Relaxed point defects in AgIn3P2Te2 (P-4m2)

Each is one defect in a periodic cell, named by the atoms that it adds and removes. Nearby atoms may have rearranged, and its site needn't be the most stable one. Unless it was free, the lattice is the bulk crystal's, which may come from another functional.

One interstitial O atom (Ag8In24OP16Te16), relaxed in r2SCAN with the lattice free:
65
Lattice="-8.7183 -8.6552 -0.0354 -8.6902 8.627 -0.0291 26.0656 0.0376 -12.6125" pbc="T T T"
Ag 21.66 -4.297 -12.62
Ag 17.444 0.099 -12.551
Ag 17.298 4.322 -12.591
Ag 21.656 4.338 -12.624
Ag 17.402 8.605 -12.635
Te 10.685 4.453 -11.107
Te 10.894 -0.07 -11.013
Te 10.781 -4.313 -10.923
Te 15.103 -4.304 -10.911
Te 6.508 0.003 -10.941
Te 15.227 0.041 -10.894
Te 19.619 0.019 -10.857
Te 15.123 4.319 -10.893
In 10.305 2.194 -9.557
In 6.499 -2.166 -9.171
In 6.358 2.161 -9.166
In 10.844 -6.465 -9.143
In 10.857 -2.159 -9.137
In 15.211 -2.138 -9.143
In 15.297 2.184 -9.081
In 10.886 6.445 -9.139
O 11.938 2.602 -8.345
P 8.511 2.167 -7.765
P 8.699 6.496 -7.752
P 8.721 -6.465 -7.702
P 4.34 -2.178 -7.737
P 8.676 -2.158 -7.749
P 13.037 -2.145 -7.723
P 4.267 2.167 -7.713
P 13.235 2.256 -7.534
In -4.34 -0.025 -6.339
In 0.003 -0.013 -6.329
In 4.32 -0.011 -6.32
In 8.675 0.004 -6.336
In 0.029 4.331 -6.315
In 4.355 4.337 -6.308
In 8.721 4.334 -6.343
In 4.463 -4.247 -6.179
P -2.173 -4.317 -4.952
P -6.558 -0.004 -4.977
P 2.173 -4.32 -4.938
P -2.168 -0.005 -4.917
P 2.158 -0.01 -4.894
P 6.504 0.028 -4.914
P 2.187 4.335 -4.89
P -2.076 4.366 -4.814
In -2.182 -6.469 -3.522
In -2.182 -2.171 -3.507
In 2.147 -2.178 -3.483
In -6.551 -2.147 -3.521
In -2.162 2.149 -3.474
In -6.539 2.151 -3.539
In 2.169 2.163 -3.48
In -2.146 6.549 -3.453
Te -4.36 -6.474 -1.769
Te -4.368 -2.17 -1.764
Te -4.371 2.146 -1.759
Te -8.708 2.156 -1.771
Te -0.028 -2.204 -1.73
Te -8.705 -2.064 -1.74
Te 0.002 2.13 -1.705
Te -4.362 6.465 -1.748
Ag -8.905 -4.287 -0.15
Ag -12.939 -0.007 -0.083
Ag -4.301 -0.016 -0.019
